Relaxed structures from a DFT study of these cases:
- an O vacancy with added 2 H near the interface of amorphous Al2O3 on amorphous InGa3Zn2O8
- an O vacancy near the interface of amorphous Al2O3 on amorphous InGa3Zn2O8

They can include metastable forms and reference structures, such as a clean host or a free molecule. Learned potentials proposed many of the starting structures, and made any amorphous part.

A periodic cell (Al52Ga30H2In10O157Zn20, charge +2), relaxed in r2SCAN:
271
Lattice="11 0 0 0 11 0 0 0 25.3497" pbc="T T T"
Ga 8.348 3.826 0.217
O 7.84 9.354 0.243
O 0.272 9.886 0.294
In 2.522 3.882 0.404
Zn 7.47 0.284 0.668
Zn 3.607 0.659 0.665
O 5.671 7.182 0.864
Ga 9.567 9.079 0.92
Ga 5.549 5.21 0.953
Ga 3.364 7.299 1.033
O 5.788 3.159 1.21
O 3.686 5.444 1.171
O 8.909 5.39 1.19
In 10.919 6.156 1.189
O 1.468 7.692 1.235
O 8.997 2.757 1.61
O 2.977 2.279 1.671
Zn 10.945 2.864 1.665
O 0.381 0.977 1.757
O 3.288 10.113 1.761
Zn 1.443 9.698 1.894
O 6.27 0.323 2.205
O 8.977 10.51 2.162
O 0.732 4.486 2.347
O 9.845 7.756 2.315
Ga 6.03 2.067 2.621
O 5.999 5.439 2.816
Zn 8.28 6.379 2.759
O 3.882 7.796 2.8
Ga 10.291 0.37 3.118
Zn 8.687 3.655 3.225
Ga 5.602 7.24 3.23
O 7.259 7.947 3.204
Ga 2.789 1.964 3.437
Ga 3.847 9.857 3.477
In 7.284 9.97 3.473
O 0.369 9.82 3.607
O 4.621 2.488 3.864
Zn 4.718 4.525 3.868
Ga 10.672 8.084 3.929
O 7.255 2.448 3.974
Ga 1.246 4.785 4.079
O 0.903 6.714 4.088
O 2.849 0.326 4.176
O 9.996 1.798 4.296
O 8.755 5.195 4.305
Zn 2.797 7.116 4.367
O 5.412 9.79 4.436
O 1.724 2.908 4.574
O 3.08 5.167 4.694
O 8.592 10.661 4.984
O 5.149 7.202 5.13
O 2.95 8.896 5.083
Zn 1.581 10.304 5.138
Ga 8.299 1.504 5.21
Ga 5.462 2.388 5.549
O 5.846 4.212 5.61
O 9.971 8.007 5.615
Zn 10.773 2.81 5.805
O 0.51 4.638 5.85
Ga 4.631 8.82 5.972
In 7.799 4.82 6.105
O 6.674 1.168 6.216
Zn 10.909 6.397 6.314
Zn 4.874 5.85 6.38
O 8.777 2.885 6.498
In 2.456 3.828 6.51
In 9.181 9.62 6.719
O 0.562 10.282 6.734
O 4.041 2.395 6.756
O 4.582 10.369 7.061
O 7.18 9.094 7.326
O 0.962 2.448 7.448
O 9.217 5.816 7.427
O 1.372 7.051 7.425
Ga 6.361 10.734 7.411
H 8.783 6.675 7.528
Zn 1.532 0.596 7.747
O 3.662 5.097 7.727
O 6.429 5.807 7.688
O 4.308 7.956 7.816
Ga 0.872 8.727 7.804
O 8.898 0.287 8.105
Ga 4.464 1.811 8.438
In 8.003 2.201 8.469
O 10.125 8.78 8.465
H 6.887 3.663 8.717
Zn 2.878 6.748 8.664
Ga 3.91 9.688 8.743
O 6.121 1.047 8.762
Ga 5.258 4.779 8.836
O 3.142 0.667 8.883
In 6.254 7.714 8.856
O 2.07 9.418 8.964
Ga 0.369 2.778 9.215
Zn 9.221 5.274 9.39
O 9.62 3.363 9.453
O 4.549 3.22 9.644
O 0.249 0.933 9.739
O 5.538 9.577 9.717
Ga 9.589 0.018 9.836
O 1.674 3.941 9.801
O 8.028 7.026 9.862
O 5.049 6.196 9.975
Ga 9.637 7.957 10.031
O 10.524 6.391 10.298
Zn 1.918 0.039 10.36
O 8.217 1.12 10.544
Zn 6.276 0.192 10.619
O 2.47 6.924 10.696
Ga 3.12 3.274 10.822
O 9.781 9.548 11.009
In 1.025 5.39 11.285
O 3.061 9.839 11.309
O 2.453 1.71 11.504
In 9.191 2.632 11.723
Ga 4.302 6.444 11.685
Zn 7.703 6.332 11.771
O 5.304 1.073 12.037
O 0.019 3.59 12.037
O 3.463 4.67 12.005
Ga 2.247 8.375 11.963
O 8.188 4.502 12.062
O 5.984 7.063 12.295
Zn 3.695 0.182 12.565
O 10.285 1.06 12.798
Ga 1.071 1.511 12.79
O 8.449 7.904 12.878
O 0.623 8.334 12.95
Ga 9.842 9.133 12.884
O 3.467 7.5 13.052
O 0.759 5.66 13.33
Ga 6.18 1.912 13.388
O 1.963 0.015 13.484
Ga 6.684 8.312 13.505
O 8.028 2.156 13.588
O 5.986 3.732 13.594
O 6.553 10.108 13.742
Al 7.83 4.136 13.786
Zn 4.108 4.187 13.751
Al 0.184 4.084 13.858
O 1.384 2.779 14.011
Al 0.748 7.103 14.288
O 9.537 4.051 14.543
O 9.727 10.048 14.459
Ga 9.448 0.964 14.588
O 7.504 5.661 14.725
Al 3.761 7.541 14.875
O 4.211 5.736 15.01
O 5.517 1.41 15.091
O 5.785 7.651 15.068
O 3.422 9.352 15.101
Al 2.044 10.493 15.148
O 2.105 6.867 15.329
O 10.341 7.318 15.284
Al 6.478 10.89 15.299
O 3.312 3.465 15.494
Al 5.895 5.821 15.598
Al 8.784 6.526 15.7
O 10.567 1.935 15.848
Al 1.519 2.534 15.8
O 0.838 4.317 15.811
O 8.072 0.416 15.889
Al 2.543 5.165 15.852
O 2.342 0.979 16.03
Al 9.988 9.018 15.979
O 0.726 9.668 16.032
O 8.3 8.248 16.072
Al 4.814 2.736 16.158
Al 9.855 3.597 16.356
O 5.872 4.152 16.433
O 5.785 9.839 16.504
Al 6.637 8.248 16.722
Al 4.122 9.4 16.75
O 8.162 2.898 16.937
O 9.042 5.211 16.89
O 4.107 7.677 16.998
O 6.745 6.401 17.146
Al 7.379 4.446 17.345
Al 8.046 1.241 17.467
O 2.65 5.317 17.598
O 4.393 1.985 17.655
O 1.629 2.601 17.749
O 2.967 10.232 17.659
Al 1.218 9.65 17.768
Al 2.768 1.062 17.911
Al 2.941 6.994 18.141
O 10.265 9.145 18.075
O 10.407 3.499 18.175
O 1.484 7.985 18.236
O 6.619 0.648 18.322
Al 1.292 4.356 18.363
O 6.932 8.568 18.449
O 9.447 0.838 18.471
Al 0.007 1.831 18.528
O 0.988 0.242 18.57
O 0.217 5.75 18.593
Al 9.555 5.081 18.947
Al 7.338 6.863 18.916
Al 10.843 7.458 18.952
O 7.599 4.809 19.065
O 9.086 6.891 19.063
Al 5.223 1.595 19.206
Al 9.537 10.266 19.334
Al 6.468 10.097 19.368
O 3.488 0.976 19.665
O 4.824 9.375 19.664
O 3.547 6.815 19.77
O 6.045 2.947 20.13
O 1.992 4.252 20.073
O 6.055 6.471 20.086
O 0.564 1.919 20.239
O 8.043 10.084 20.226
Al 1.078 0.168 20.468
Al 6.238 4.732 20.523
O 5.804 0.493 20.62
Al 4.994 7.852 20.647
O 2.209 9.763 20.599
O 9.866 4.718 20.669
O 0.269 7.522 20.676
Al 3.882 10.514 20.668
Al 3.031 5.517 20.827
O 10.533 10.333 20.757
Al 1.401 3.039 21.246
O 4.464 4.644 21.422
Al 6.653 1.849 21.475
Al 0.121 5.846 21.527
Al 1.818 8.161 21.533
O 6.322 8.583 21.664
O 1.873 6.255 21.927
O 3.676 8.163 21.909
Al 7.693 9.567 21.892
O 8.335 2.346 21.975
O 7.269 4.892 22.037
Al 8.961 4.221 22.145
O 1.091 0.417 22.27
O 2.776 2.451 22.257
O 0.49 3.978 22.39
O 4.01 10.927 22.488
Al 10.714 10.178 22.578
Al 4.215 3.401 22.663
O 9.187 9.054 22.714
O 5.706 2.465 22.849
O 9.861 6.032 22.77
O 7.195 0.082 22.872
Al 2.57 0.819 23.04
O 0.906 8.837 23.045
Al 8.525 1.343 23.455
Al 6.651 5.756 23.463
Al 9.309 7.472 23.54
Al 4.268 7.9 23.517
Al 5.466 10.773 23.529
O 5.081 6.39 23.581
O 10.031 0.468 23.881
O 9.323 3.766 23.947
Al 0.087 3.957 24.061
O 7.654 7.097 24.069
O 5.428 9.127 24.199
O 4.105 3.474 24.43
O 2.16 0.537 24.699
O 2.934 8.002 24.679
Al 5.76 2.59 24.76
O 6.689 4.551 24.833
Al 1.111 8.386 24.786
O 5.205 0.843 24.917
O 7.591 1.917 24.869
O 0.971 5.153 24.999
O 10.324 7.695 24.99
O 0.569 2.59 25.082
Al 6.632 8.164 25.091
Al 0.446 0.741 25.216

A periodic cell (Al52Ga30H2In10O157Zn20, charge +2), relaxed in r2SCAN:
271
Lattice="11 0 0 0 11 0 0 0 25.3497" pbc="T T T"
Ga 8.365 3.798 0.17
O 7.835 9.355 0.237
O 0.284 9.867 0.273
In 2.552 3.887 0.391
Zn 7.492 0.304 0.68
Zn 3.615 0.665 0.685
O 5.659 7.169 0.819
Ga 9.573 9.078 0.891
Ga 5.572 5.221 0.978
Ga 3.402 7.295 1.045
O 5.804 3.194 1.221
O 3.701 5.433 1.197
O 8.911 5.354 1.168
In 10.927 6.151 1.189
O 1.486 7.678 1.23
O 9.077 2.707 1.515
Zn 0.029 2.842 1.628
O 0.419 0.951 1.728
O 2.989 2.299 1.691
O 3.295 10.111 1.774
Zn 1.451 9.67 1.881
O 8.983 10.51 2.128
O 6.31 0.404 2.237
O 9.836 7.756 2.29
O 0.707 4.487 2.366
Ga 6.076 2.148 2.662
Zn 8.252 6.408 2.673
O 3.887 7.785 2.83
O 5.992 5.481 2.864
Ga 10.307 0.357 3.076
Zn 8.836 3.673 3.088
O 7.25 7.952 3.206
Ga 5.589 7.27 3.36
In 7.273 9.979 3.445
Ga 2.805 2.001 3.462
Ga 3.828 9.871 3.497
O 0.364 9.804 3.584
O 4.644 2.547 3.903
O 7.347 2.596 3.948
Zn 4.673 4.581 3.88
Ga 10.637 8.081 3.923
Ga 1.203 4.824 4.097
O 0.891 6.738 4.083
O 2.848 0.359 4.19
O 10.025 1.788 4.241
O 8.897 5.221 4.163
Zn 2.771 7.151 4.411
O 5.408 9.763 4.414
O 1.72 2.94 4.593
O 3.051 5.2 4.723
O 8.582 10.679 4.933
Ga 8.307 1.516 5.146
O 2.94 8.94 5.099
Zn 1.548 10.338 5.123
O 5.135 7.233 5.225
Ga 5.431 2.454 5.61
O 9.893 8.001 5.594
O 5.894 4.277 5.66
Zn 10.856 2.732 5.761
O 0.443 4.652 5.86
In 7.911 4.68 5.859
Ga 4.621 8.893 6.017
O 6.66 1.202 6.128
Zn 10.792 6.396 6.354
O 8.842 2.838 6.458
In 2.401 3.907 6.542
Zn 4.921 5.862 6.469
In 9.095 9.625 6.679
O 0.436 10.334 6.653
O 4.044 2.551 6.821
O 4.569 10.502 7.029
O 8.995 5.802 7.331
O 7.079 9.15 7.272
O 1.005 2.425 7.443
H 8.481 6.619 7.41
O 1.246 7.119 7.422
Ga 6.351 10.841 7.428
O 3.492 5.252 7.741
Ga 0.77 8.805 7.741
Zn 1.524 0.547 7.779
O 4.203 8.105 7.853
O 6.221 5.848 7.968
O 8.823 0.28 8.084
Ga 4.474 1.966 8.501
In 8.106 2.249 8.472
O 10.046 8.857 8.477
O 6.166 1.251 8.719
Zn 2.723 6.909 8.733
Ga 3.876 9.864 8.718
O 1.997 9.664 8.766
H 7.417 3.943 8.902
In 6.12 7.844 8.904
O 3.196 0.788 8.958
Ga 4.916 5.032 8.993
Ga 0.426 2.749 9.213
Zn 8.791 5.125 9.299
O 9.713 3.294 9.498
O 0.245 0.891 9.706
O 4.548 3.374 9.722
O 5.534 9.775 9.652
O 1.672 3.958 9.836
Ga 9.591 10.945 9.787
O 7.828 7.185 9.907
Ga 9.525 7.917 9.976
O 4.647 6.486 10.078
O 10.135 6.216 10.226
Zn 1.904 0.089 10.385
O 8.246 1.071 10.548
Zn 6.345 0.3 10.595
O 1.937 7.037 10.591
Ga 3.08 3.341 10.908
O 9.784 9.494 10.996
In 0.744 5.403 11.209
O 3.013 9.797 11.231
O 2.461 1.735 11.53
In 9.214 2.592 11.717
Zn 7.835 6.33 11.79
Ga 4.422 6.41 11.9
Ga 2.164 8.337 11.902
O 5.316 1.06 12.045
O 0.019 3.561 12.069
O 8.199 4.466 12.077
O 3.527 4.701 12.08
O 6.09 6.967 12.406
Zn 3.717 0.117 12.507
O 10.315 1.024 12.811
Ga 1.093 1.496 12.821
O 8.509 7.881 12.925
Ga 9.867 9.154 12.877
O 3.453 7.533 13.009
O 0.623 8.369 13.009
O 0.67 5.679 13.297
Ga 6.198 1.877 13.407
O 2.008 10.997 13.472
O 8.049 2.117 13.592
O 6.009 3.697 13.623
Ga 6.765 8.285 13.569
Zn 4.127 4.114 13.799
Al 7.844 4.112 13.799
O 6.577 10.081 13.769
Al 0.194 4.083 13.872
O 1.405 2.779 14.025
Al 0.726 7.095 14.292
O 9.719 10.04 14.471
Ga 9.455 0.948 14.599
O 9.543 4.025 14.562
O 7.519 5.638 14.75
Al 3.759 7.537 14.867
O 4.225 5.731 14.989
O 5.532 1.387 15.111
O 5.793 7.639 15.09
O 3.435 9.336 15.106
Al 2.058 10.477 15.141
O 2.112 6.843 15.293
O 10.354 7.301 15.338
Al 6.493 10.869 15.322
O 3.329 3.45 15.519
Al 5.904 5.81 15.608
Al 8.793 6.511 15.726
Al 1.525 2.522 15.811
O 0.856 4.316 15.806
Al 2.555 5.157 15.849
O 8.083 0.4 15.912
O 10.578 1.922 15.86
O 2.346 0.964 16.03
Al 9.991 9.01 15.987
O 0.735 9.661 16.029
O 8.294 8.237 16.071
Al 4.832 2.715 16.178
Al 9.85 3.575 16.366
O 5.871 4.144 16.452
O 5.791 9.822 16.526
Al 6.641 8.231 16.742
Al 4.128 9.383 16.757
O 8.161 2.885 16.949
O 9.049 5.192 16.911
O 4.106 7.659 16.999
O 6.754 6.386 17.161
Al 7.381 4.436 17.358
Al 8.051 1.228 17.484
O 2.658 5.312 17.594
O 4.398 1.963 17.667
O 2.972 10.217 17.661
O 1.64 2.591 17.751
Al 1.223 9.64 17.765
Al 2.773 1.044 17.915
Al 2.944 6.984 18.147
O 10.269 9.136 18.074
O 10.418 3.485 18.176
O 1.488 7.975 18.234
O 6.625 0.633 18.334
Al 1.303 4.347 18.36
O 9.456 0.831 18.482
Al 0.017 1.82 18.532
O 6.946 8.551 18.465
O 0.996 0.232 18.571
O 0.228 5.738 18.593
Al 9.566 5.067 18.945
Al 7.348 6.847 18.931
Al 10.851 7.446 18.953
O 7.606 4.794 19.078
O 9.097 6.877 19.068
Al 5.226 1.574 19.216
Al 9.547 10.257 19.338
Al 6.477 10.079 19.38
O 3.488 0.958 19.674
O 4.829 9.36 19.659
O 3.555 6.807 19.773
O 6.051 2.927 20.132
O 2.009 4.243 20.065
O 6.059 6.454 20.091
O 0.577 1.908 20.242
O 8.056 10.083 20.232
Al 1.092 0.158 20.471
Al 6.243 4.713 20.521
O 5.806 0.472 20.626
Al 5.004 7.84 20.647
O 2.214 9.75 20.598
O 9.883 4.698 20.666
O 0.279 7.505 20.676
Al 3.89 10.493 20.675
Al 3.044 5.506 20.827
O 10.547 10.32 20.758
Al 1.424 3.029 21.238
O 4.473 4.623 21.413
Al 6.661 1.828 21.475
Al 0.139 5.827 21.529
Al 1.829 8.149 21.528
O 6.34 8.575 21.648
O 1.892 6.251 21.927
O 3.686 8.171 21.903
Al 7.704 9.562 21.895
O 8.342 2.331 21.96
O 7.278 4.876 22.032
Al 8.964 4.202 22.128
O 1.103 0.402 22.276
O 2.79 2.435 22.255
O 0.534 3.987 22.38
O 4.023 10.92 22.492
Al 10.727 10.162 22.577
Al 4.229 3.385 22.655
O 9.198 9.043 22.715
O 5.715 2.446 22.848
O 9.872 6.014 22.767
O 7.205 0.077 22.874
Al 2.584 0.806 23.041
O 0.919 8.819 23.041
Al 8.539 1.341 23.447
Al 6.657 5.749 23.452
O 5.088 6.385 23.534
Al 9.321 7.456 23.53
Al 4.276 7.896 23.51
Al 5.475 10.781 23.539
O 10.041 0.459 23.878
O 9.353 3.729 23.913
Al 0.114 3.944 24.045
O 7.663 7.09 24.06
O 5.436 9.128 24.186
O 4.121 3.47 24.423
O 2.188 0.513 24.702
O 2.953 7.986 24.683
Al 5.771 2.598 24.762
O 6.699 4.544 24.819
Al 1.13 8.365 24.78
O 5.216 0.848 24.935
O 7.591 1.922 24.853
O 0.621 2.573 25.047
O 0.978 5.139 25.006
O 10.334 7.676 24.982
Al 6.636 8.162 25.073
Al 0.469 0.721 25.196

A periodic cell (Al52Ga30H2In10O157Zn20, charge +2), relaxed in r2SCAN:
271
Lattice="11 0 0 0 11 0 0 0 25.3497" pbc="T T T"
Ga 8.386 3.794 0.141
O 7.825 9.347 0.247
O 0.305 9.853 0.277
In 2.543 3.85 0.362
Zn 7.509 0.32 0.7
Zn 3.624 0.648 0.712
O 5.59 7.131 0.732
Ga 9.577 9.072 0.882
Ga 5.644 5.214 0.961
O 8.923 5.355 1.125
Ga 3.46 7.279 1.06
O 5.819 3.201 1.204
In 10.948 6.153 1.216
O 1.524 7.659 1.23
O 3.719 5.338 1.349
O 9.098 2.684 1.462
Zn 0.046 2.838 1.619
O 0.439 0.951 1.706
O 3.006 2.309 1.718
O 3.315 10.085 1.796
Zn 1.469 9.624 1.888
O 8.98 10.51 2.116
O 6.307 0.43 2.252
O 9.833 7.767 2.288
O 0.714 4.474 2.368
Zn 8.267 6.4 2.64
Ga 6.065 2.181 2.673
O 5.971 5.455 2.876
O 3.927 7.742 2.85
Ga 10.326 0.344 3.042
Zn 8.863 3.621 3.05
O 7.233 7.933 3.154
Zn 4.236 4.634 3.286
In 7.262 9.964 3.432
Ga 2.796 2.013 3.498
Ga 5.608 7.218 3.469
Ga 3.851 9.873 3.523
O 0.37 9.799 3.575
O 7.356 2.62 3.935
O 4.625 2.682 3.868
Ga 10.61 8.086 3.945
O 0.876 6.759 3.977
Ga 1.1 4.869 4.121
O 9.012 5.204 4.061
O 2.871 0.369 4.202
O 10.017 1.768 4.185
Zn 2.72 7.172 4.382
O 5.422 9.743 4.443
O 1.677 2.954 4.603
O 3.016 5.222 4.68
O 8.543 10.649 4.947
Ga 8.304 1.49 5.118
O 2.944 8.932 5.094
Zn 1.554 10.34 5.115
O 5.173 7.244 5.295
Ga 5.47 2.62 5.554
O 9.891 8.014 5.615
Zn 10.87 2.697 5.744
In 8.124 4.653 5.803
O 6.11 4.295 5.882
O 0.4 4.695 5.882
O 6.61 1.252 6.05
Ga 4.606 8.877 6.065
Zn 4.897 5.725 6.312
O 8.921 2.748 6.418
In 2.372 3.941 6.526
Zn 10.602 6.383 6.546
O 0.438 10.36 6.633
In 8.991 9.58 6.709
O 4.043 2.622 6.759
O 4.473 10.526 7.011
O 6.959 9.222 7.285
Ga 6.256 10.921 7.312
O 1.008 2.46 7.443
O 8.868 5.768 7.364
O 1.178 7.12 7.45
O 3.532 5.297 7.696
Ga 0.73 8.832 7.721
Zn 1.494 0.569 7.755
H 7.116 5.809 7.904
O 4.172 8.149 7.904
O 6.162 6.017 8.012
O 8.796 0.295 8.083
Ga 4.429 1.996 8.436
In 8.054 2.262 8.424
O 10.015 8.892 8.471
O 6.094 1.235 8.674
H 7.239 3.829 8.739
Zn 2.698 6.969 8.718
Ga 3.815 9.922 8.728
O 1.946 9.676 8.78
O 3.133 0.843 8.932
Ga 4.858 5.054 9.012
In 6.074 8.002 9.007
Zn 9.18 5.148 9.119
Ga 0.42 2.76 9.212
O 9.698 3.308 9.479
O 0.207 0.928 9.705
O 4.507 3.386 9.693
O 1.649 3.994 9.83
O 5.4 9.84 9.757
Ga 9.547 10.995 9.788
O 7.761 7.351 9.986
Ga 9.467 7.99 9.977
O 4.658 6.499 10.092
O 10.125 6.313 10.305
Zn 1.845 0.105 10.379
O 8.202 1.129 10.536
Zn 6.295 0.381 10.574
O 1.962 7.048 10.599
Ga 3.053 3.349 10.903
O 9.777 9.555 11.003
In 0.756 5.444 11.237
O 2.953 9.834 11.243
O 2.423 1.751 11.521
In 9.183 2.633 11.714
Zn 7.825 6.34 11.747
Ga 4.408 6.421 11.915
Ga 2.148 8.358 11.911
O 5.282 1.11 12.056
O 10.993 3.609 12.061
O 8.172 4.486 12.094
O 3.512 4.708 12.074
O 6.078 6.96 12.426
Zn 3.694 0.143 12.497
O 10.292 1.067 12.807
Ga 1.074 1.507 12.829
O 8.502 7.891 12.933
Ga 9.848 9.169 12.875
O 3.439 7.551 13.015
O 0.606 8.379 13.012
O 0.686 5.695 13.321
Ga 6.181 1.899 13.42
O 1.991 0.02 13.484
O 8.031 2.138 13.604
O 5.991 3.718 13.647
Ga 6.759 8.291 13.568
Zn 4.107 4.128 13.799
Al 7.828 4.135 13.811
O 6.565 10.089 13.772
Al 0.177 4.102 13.869
O 1.39 2.802 14.022
Al 0.721 7.118 14.307
O 9.718 10.063 14.468
Ga 9.439 0.971 14.596
O 9.534 4.046 14.568
O 7.51 5.651 14.769
Al 3.753 7.554 14.873
O 4.212 5.745 14.992
O 5.524 1.4 15.123
O 5.783 7.652 15.097
O 3.425 9.352 15.111
Al 2.048 10.493 15.148
O 2.106 6.866 15.31
O 10.346 7.318 15.348
Al 6.486 10.88 15.324
O 3.317 3.463 15.523
Al 5.891 5.824 15.614
Al 8.785 6.528 15.734
Al 1.514 2.536 15.812
O 0.847 4.327 15.824
O 8.077 0.411 15.915
O 10.571 1.937 15.859
Al 2.545 5.173 15.853
O 2.337 0.979 16.036
Al 9.981 9.03 15.983
O 0.725 9.675 16.037
O 8.287 8.256 16.076
Al 4.822 2.73 16.182
Al 9.848 3.591 16.369
O 5.858 4.16 16.465
O 5.785 9.837 16.533
Al 6.632 8.246 16.745
Al 4.122 9.399 16.761
O 8.156 2.899 16.948
O 9.048 5.208 16.919
O 4.104 7.675 17.004
O 6.75 6.401 17.168
Al 7.377 4.45 17.356
Al 8.048 1.242 17.485
O 2.656 5.325 17.597
O 4.391 1.974 17.671
O 2.964 10.23 17.666
O 1.633 2.599 17.758
Al 1.214 9.651 17.771
Al 2.766 1.057 17.918
Al 2.942 6.997 18.147
O 10.267 9.147 18.087
O 10.412 3.495 18.182
O 1.485 7.987 18.242
O 6.624 0.643 18.337
Al 1.299 4.358 18.355
O 9.451 0.845 18.49
Al 0.014 1.832 18.541
O 6.946 8.564 18.468
O 0.989 0.242 18.581
O 0.227 5.749 18.599
Al 9.565 5.076 18.945
Al 7.348 6.861 18.931
Al 10.848 7.457 18.959
O 7.606 4.8 19.078
O 9.095 6.885 19.079
Al 5.224 1.579 19.214
Al 9.548 10.271 19.346
Al 6.478 10.09 19.382
O 3.486 0.965 19.68
O 4.831 9.367 19.662
O 3.559 6.818 19.771
O 6.058 2.929 20.127
O 2.013 4.248 20.059
O 6.062 6.461 20.092
O 8.057 10.09 20.238
O 0.576 1.915 20.255
Al 1.091 0.165 20.479
Al 6.249 4.716 20.507
O 5.807 0.477 20.628
Al 5.007 7.846 20.646
O 2.212 9.756 20.599
O 9.889 4.698 20.666
O 0.279 7.511 20.684
Al 3.888 10.496 20.675
Al 3.05 5.51 20.816
O 10.545 10.33 20.77
Al 1.439 3.037 21.235
O 4.476 4.617 21.391
Al 6.662 1.832 21.467
Al 0.147 5.828 21.529
Al 1.835 8.151 21.526
O 6.344 8.573 21.654
O 1.903 6.256 21.921
O 3.688 8.185 21.901
Al 7.711 9.557 21.898
O 8.345 2.317 21.954
O 7.291 4.868 22.016
Al 8.968 4.182 22.113
O 1.11 0.401 22.289
O 2.798 2.44 22.264
O 0.557 4.003 22.375
O 4.028 10.923 22.491
Al 4.237 3.397 22.648
Al 10.737 10.154 22.584
O 9.206 9.038 22.723
O 5.717 2.449 22.845
O 9.889 6.008 22.779
O 7.21 0.066 22.882
Al 2.595 0.809 23.046
O 0.934 8.815 23.05
Al 8.543 1.327 23.443
Al 6.67 5.752 23.425
O 5.093 6.365 23.469
Al 9.332 7.449 23.537
Al 4.284 7.877 23.498
Al 5.477 10.777 23.539
O 10.047 0.453 23.887
O 9.371 3.709 23.891
Al 0.126 3.961 24.036
O 7.665 7.091 24.057
O 5.427 9.122 24.184
O 4.137 3.501 24.42
O 2.211 0.516 24.712
O 2.971 7.926 24.685
O 7.589 1.918 24.841
Al 5.778 2.589 24.75
O 6.722 4.547 24.796
Al 1.149 8.341 24.782
O 5.208 0.849 24.933
O 0.651 2.58 25.031
O 0.996 5.144 25.013
O 10.347 7.668 24.989
Al 6.631 8.162 25.061
Al 0.485 0.712 25.191
